Relaxed structures from a DFT study of the aqueous equilibrium [Si(OH)4] + C4H6O5 ⇌ [Si(C4H4O5)(OH)2(H2O)] + H2O; ligand, in any protonation state: L-malate

They can include metastable forms and fragments. Learned potentials proposed many of the starting structures.

A dissolved species (4 C, 8 H, 8 O and 1 Si atoms, singlet), relaxed in B3LYP-D4 in a continuum of water:
21
pbc="F F F"
Si 1.403 -1.624 0.245
O 0.883 -0.211 0.893
C -0.316 0.515 0.975
C -0.231 1.818 0.179
C -0.231 1.645 -1.317
O -0.399 0.583 -1.899
O -0.048 2.79 -1.963
C -1.53 -0.343 0.626
O -1.472 -1.544 0.451
O -2.655 0.357 0.592
H -0.47 0.8 2.03
H 0.681 2.357 0.473
H -1.074 2.478 0.437
O 3.038 -1.6 0.317
O 1.021 -1.735 -1.336
O 0.949 -2.942 1.106
H 3.464 -1.713 1.179
H -0.066 2.636 -2.928
H -0.011 -3.035 1.217
H -3.412 -0.233 0.408
H 0.476 -1 -1.684

A dissolved species (4 C, 6 H, 7 O and 1 Si atoms, singlet), relaxed in B3LYP-D4 in a continuum of water:
18
pbc="F F F"
Si -0.11 1.711 0.38
O 0.894 0.531 0.895
C 0.734 -0.827 0.515
C -0.72 -1.29 0.713
C -1.76 -0.438 0.013
O -1.479 0.873 -0.11
O -2.814 -0.87 -0.397
C 1.174 -1.01 -0.938
O 1.51 -2.262 -1.21
O 1.178 -0.105 -1.75
H 1.386 -1.438 1.153
H -0.847 -2.333 0.4
H -0.945 -1.236 1.792
O 0.416 2.633 -0.841
O -0.441 2.66 1.644
H 1.735 -2.356 -2.157
H 0.742 2.158 -1.624
H -0.653 3.598 1.521

A dissolved species (4 C, 8 H, 8 O and 1 Si atoms, singlet), relaxed in B3LYP-D4 in a continuum of water:
21
pbc="F F F"
Si -1.531 -0.206 0.543
O -0.263 -0.709 -0.412
C 0.973 -0.924 0.256
C 2.127 -0.252 -0.473
C 2.019 1.251 -0.524
O 1.357 1.922 0.246
O 2.76 1.786 -1.497
C 0.786 -0.47 1.708
O 1.671 -0.466 2.547
O -0.461 -0.136 1.948
H 1.183 -2.007 0.295
H 3.074 -0.495 0.038
H 2.209 -0.654 -1.492
O -1.977 1.369 0.658
O -2.524 -0.293 -1.207
O -2.527 -1.329 1.212
H 2.696 2.761 -1.461
H -2.522 1.749 -0.046
H -2.273 -1.015 -1.811
H -3.495 -0.234 -1.225
H -3.28 -1.65 0.697

A dissolved species (4 C, 8 H, 8 O and 1 Si atoms, singlet), relaxed in B3LYP-D4 in a continuum of water:
21
pbc="F F F"
Si 1.495 0.493 -1.655
O 0.229 0.603 -0.624
C 0.141 0.3 0.749
C -1.211 0.765 1.278
C -2.372 -0.003 0.699
O -2.282 -1.1 0.179
O -3.533 0.638 0.841
C 0.433 -1.181 1
O 0.92 -1.924 0.171
O 0.17 -1.543 2.25
H 0.922 0.843 1.312
H -1.252 0.651 2.373
H -1.333 1.837 1.068
O 2.825 0.738 -0.742
O 1.494 -0.921 -2.477
O 1.392 1.684 -2.766
H -4.26 0.087 0.491
H 0.42 -2.477 2.388
H 3.705 0.61 -1.126
H 1.329 -1.692 -1.907
H 0.768 1.593 -3.501

A dissolved species with 12 outer waters (4 C, 32 H, 20 O and 1 Si atoms, singlet), relaxed in B3LYP-D4 in a continuum of water:
57
pbc="F F F"
Si 1.801 -0.041 1.292
O 0.963 1.209 1.94
C -0.32 1.773 1.849
C -0.349 3.058 0.995
C -0.46 2.852 -0.499
O 0.048 1.908 -1.106
O -1.16 3.776 -1.114
C -1.347 0.764 1.347
O -1.002 -0.319 0.891
O -2.581 1.18 1.424
H -0.624 2.068 2.865
H 0.583 3.613 1.189
H -1.178 3.698 1.323
O 3.355 0.219 1.713
O 1.74 0.04 -0.348
O 1.439 -1.525 1.861
H 3.688 -0.035 2.619
H -1.256 3.557 -2.112
H 0.603 -2.014 1.64
H -3.255 0.481 1.032
H 1.098 0.726 -0.683
O 4.218 -0.5 4.137
H 3.744 -1.368 4.204
H 5.162 -0.721 4.132
O -0.604 -3.234 1.504
H -1.403 -3.115 0.939
H -0.23 -4.086 1.235
O -1.561 3.169 -3.594
H -1.871 2.227 -3.564
H -0.742 3.153 -4.114
O -4.872 0.717 -1.917
H -5.566 0.261 -2.418
H -4.075 0.692 -2.5
O 2.625 -2.715 4.031
H 3.076 -3.521 3.737
H 2.185 -2.356 3.223
O 5.239 1.505 0.099
H 4.895 1.199 -0.767
H 4.612 1.095 0.733
O 1.164 -2.099 -2.014
H 1.463 -1.408 -1.381
H 1.272 -2.937 -1.539
O -2.859 -2.799 -0.101
H -3.324 -3.572 -0.456
H -2.39 -2.384 -0.866
O -4.268 -0.448 0.469
H -4.509 -0.082 -0.422
H -3.84 -1.319 0.293
O -1.406 -1.185 -1.747
H -1.27 -0.737 -0.887
H -0.518 -1.571 -1.95
O 3.845 0.477 -2.141
H 4.173 -0.383 -2.443
H 3.113 0.262 -1.522
O -2.54 0.628 -3.4
H -2.049 -0.04 -2.849
H -2.674 0.204 -4.262

A dissolved species with 12 outer waters (4 C, 32 H, 20 O and 1 Si atoms, singlet), relaxed in B3LYP-D4 in a continuum of water:
57
pbc="F F F"
Si -0.77 -1.956 -0.46
O 0.629 -2.009 -1.37
C 1.867 -1.93 -0.684
C 2.782 -0.873 -1.29
C 2.217 0.523 -1.216
O 1.346 0.827 -0.406
O 2.747 1.37 -2.067
C 1.536 -1.723 0.793
O 2.386 -1.539 1.667
O 0.266 -1.811 1.025
H 2.385 -2.902 -0.75
H 3.745 -0.87 -0.753
H 3.006 -1.129 -2.335
O -1.537 -0.531 -0.089
O -1.689 -2.176 -2.042
O -1.459 -3.329 0.174
H 2.392 2.328 -1.941
H -1.867 0.043 -0.826
H -1.445 -1.538 -2.798
H -2.703 -2.173 -1.945
H -2.055 -3.826 -0.405
O -3.115 -3.198 2.415
H -2.638 -2.9 3.205
H -2.425 -3.288 1.72
O 3.653 2.355 1.711
H 4.299 2.433 2.429
H 2.863 1.92 2.125
O 3.435 4.661 0.298
H 2.986 5.329 0.838
H 3.48 3.85 0.869
O -1.078 -0.385 -3.801
H -1.566 -0.433 -4.638
H -1.489 0.357 -3.293
O -0.973 1.334 1.872
H -1.648 1.226 2.557
H -1.157 0.622 1.213
O -4.154 -1.096 0.892
H -3.936 -1.825 1.517
H -3.271 -0.744 0.659
O 1.941 3.814 -1.799
H 2.485 4.178 -1.051
H 1.036 3.754 -1.43
O -2.176 1.292 -1.979
H -3.068 1.664 -2.041
H -1.611 1.981 -1.539
O -4.248 -2.228 -1.603
H -4.775 -1.668 -2.194
H -4.34 -1.823 -0.701
O 1.589 1.006 2.888
H 1.846 0.109 2.607
H 0.68 1.128 2.522
O -0.443 2.843 -0.603
H -0.818 2.853 0.296
H 0.235 2.124 -0.542
O 1.613 -2.36 4.273
H 1.863 -2.063 3.373
H 1.146 -1.6 4.651
